Relaxed structures: Sn(100) on SrF2(111) (fluorite structure)

The metal film is strained to fit the substrate, and the learned potential PET-MAD placed it. DFT then relaxed the substrate's upper half and the film's two nearest planes, with the rest of the film rigid.

The strained film alone (56 Sn atoms), relaxed in r2SCAN+rVV10:
56
Lattice="8.1506 7.0586 0 -6.1129 10.5879 0 0 0 31.1672" pbc="T T F"
Sn -2.782 6.061 16.75
Sn 0.412 6.578 16.725
Sn 3.634 7.075 16.715
Sn 6.825 7.591 16.731
Sn -2.26 9.145 16.716
Sn 0.941 9.664 16.727
Sn 4.145 10.163 16.735
Sn -4.229 11.625 16.714
Sn 2.163 12.636 16.748
Sn -0.504 15.186 16.747
Sn 2.684 15.708 16.735
Sn -0.797 3.604 16.758
Sn 2.398 4.111 16.754
Sn -1.037 12.128 16.757
Sn -0.474 3.557 19.681
Sn 2.721 4.073 19.679
Sn -3.106 6.119 19.677
Sn 0.103 6.618 19.658
Sn 3.312 7.129 19.652
Sn 6.504 7.63 19.66
Sn -1.946 9.106 19.65
Sn 1.258 9.605 19.661
Sn 4.461 10.121 19.666
Sn -4.55 11.661 19.657
Sn -1.366 12.167 19.681
Sn 1.847 12.664 19.675
Sn -0.183 15.153 19.675
Sn 3.007 15.663 19.666
Sn -1.031 3.513 22.648
Sn 2.171 4.017 22.648
Sn -2.559 6.16 22.648
Sn 0.643 6.664 22.648
Sn 3.845 7.169 22.648
Sn 7.047 7.673 22.648
Sn -2.486 9.059 22.648
Sn 0.716 9.564 22.648
Sn 3.918 10.068 22.648
Sn -4.014 11.706 22.648
Sn -0.812 12.211 22.648
Sn 2.39 12.715 22.648
Sn -0.74 15.11 22.648
Sn 2.462 15.614 22.648
Sn -0.23 3.639 25.582
Sn 2.972 4.144 25.582
Sn -3.359 6.034 25.582
Sn -0.157 6.538 25.582
Sn 3.045 7.043 25.582
Sn 6.247 7.547 25.582
Sn -4.888 8.681 25.582
Sn -1.686 9.185 25.582
Sn 1.516 9.69 25.582
Sn 4.718 10.194 25.582
Sn -4.815 11.58 25.582
Sn -1.613 12.084 25.582
Sn 1.589 12.589 25.582
Sn 0.061 15.236 25.582

The substrate's slab alone (54 F and 27 Sr atoms), relaxed in r2SCAN+rVV10:
81
Lattice="8.1506 7.0586 0 -6.1129 10.5879 0 0 0 31.1672" pbc="T T F"
F 0.007 2.352 5.5
F -2.031 5.881 5.5
F 2.044 5.881 5.5
F 6.12 5.881 5.5
F -4.069 9.411 5.5
F 0.007 9.411 5.5
F 4.082 9.411 5.5
F -2.031 12.94 5.5
F 2.044 12.94 5.5
Sr 0.004 4.706 6.324
Sr 4.08 4.706 6.324
Sr -2.033 8.235 6.324
Sr 2.042 8.235 6.324
Sr 6.117 8.235 6.324
Sr -4.071 11.764 6.324
Sr 0.004 11.764 6.324
Sr 4.08 11.764 6.324
Sr 2.042 15.294 6.324
F -2.032 3.53 7.173
F 2.043 3.53 7.173
F -4.07 7.059 7.173
F 0.005 7.059 7.173
F 4.081 7.059 7.173
F -6.107 10.589 7.173
F -2.032 10.589 7.173
F 2.043 10.589 7.173
F 0.005 14.118 7.173
F 0.002 4.705 8.812
F 4.077 4.705 8.812
F -2.036 8.234 8.812
F 2.039 8.234 8.812
F 6.115 8.234 8.812
F -4.074 11.764 8.812
F 0.002 11.764 8.812
F 4.077 11.764 8.812
F 2.039 15.293 8.812
Sr 0 0 9.663
Sr -2.038 3.529 9.663
Sr 2.038 3.529 9.663
Sr -4.075 7.059 9.663
Sr 0 7.059 9.663
Sr 4.075 7.059 9.663
Sr -2.038 10.588 9.663
Sr 2.038 10.588 9.663
Sr 0 14.117 9.663
F 0.001 2.353 10.514
F -2.036 5.882 10.514
F 2.039 5.882 10.514
F 6.114 5.882 10.514
F -4.074 9.411 10.514
F 0.001 9.411 10.514
F 4.077 9.412 10.514
F -2.036 12.941 10.514
F 2.039 12.941 10.514
F -2.036 3.525 12.153
F 2.039 3.526 12.153
F -4.074 7.055 12.153
F 0.001 7.055 12.153
F 4.077 7.055 12.153
F -6.111 10.584 12.153
F -2.036 10.584 12.153
F 2.039 10.584 12.153
F 0.002 14.113 12.153
Sr -0.001 2.35 13.002
Sr -2.038 5.88 13.002
Sr 2.037 5.88 13.002
Sr 6.112 5.88 13.002
Sr -4.076 9.409 13.002
Sr -0.001 9.409 13.002
Sr 4.075 9.409 13.002
Sr -2.038 12.938 13.002
Sr 2.037 12.938 13.002
F 0 4.703 13.824
F 4.075 4.703 13.824
F -2.038 8.232 13.824
F 2.038 8.232 13.824
F 6.113 8.232 13.824
F -4.075 11.762 13.824
F 0 11.762 13.824
F 4.075 11.762 13.824
F 2.038 15.291 13.824

The strained film alone (56 Sn atoms), relaxed in r2SCAN+rVV10:
56
Lattice="8.1506 7.0586 0 -6.1129 10.5879 0 0 0 31.1672" pbc="T T F"
Sn -0.778 3.662 16.095
Sn 2.424 4.166 16.095
Sn -2.781 6.126 16.095
Sn 0.421 6.63 16.095
Sn 3.623 7.135 16.095
Sn 6.825 7.639 16.095
Sn -2.234 9.208 16.095
Sn 0.968 9.712 16.095
Sn 4.17 10.217 16.095
Sn -4.236 11.672 16.095
Sn -1.034 12.176 16.095
Sn 2.168 12.681 16.095
Sn -0.487 15.258 16.095
Sn 2.715 15.763 16.095
Sn -0.416 3.619 19.01
Sn 2.786 4.124 19.01
Sn -3.141 6.171 19.011
Sn 0.061 6.675 19.011
Sn 3.264 7.179 19.011
Sn 6.466 7.683 19.011
Sn -1.872 9.165 19.01
Sn 1.33 9.67 19.01
Sn 4.532 10.174 19.01
Sn -4.596 11.717 19.011
Sn -1.394 12.221 19.011
Sn 1.808 12.725 19.011
Sn -0.125 15.216 19.01
Sn 3.077 15.72 19.01
Sn -1.014 3.566 21.99
Sn 2.188 4.07 21.99
Sn -2.543 6.213 21.99
Sn 0.659 6.717 21.99
Sn 3.861 7.221 21.99
Sn 7.063 7.725 21.99
Sn -2.47 9.112 21.99
Sn 0.732 9.616 21.99
Sn 3.934 10.12 21.99
Sn -3.998 11.759 21.99
Sn -0.796 12.263 21.99
Sn 2.406 12.767 21.99
Sn -0.723 15.162 21.99
Sn 2.479 15.666 21.99
Sn -0.214 3.692 24.924
Sn 2.988 4.196 24.924
Sn -3.343 6.087 24.924
Sn -0.141 6.591 24.924
Sn 3.061 7.095 24.924
Sn 6.263 7.599 24.924
Sn -4.871 8.734 24.924
Sn -1.669 9.238 24.924
Sn 1.533 9.742 24.924
Sn 4.735 10.246 24.924
Sn -4.798 11.633 24.924
Sn -1.596 12.137 24.924
Sn 1.606 12.641 24.924
Sn 0.077 15.288 24.924
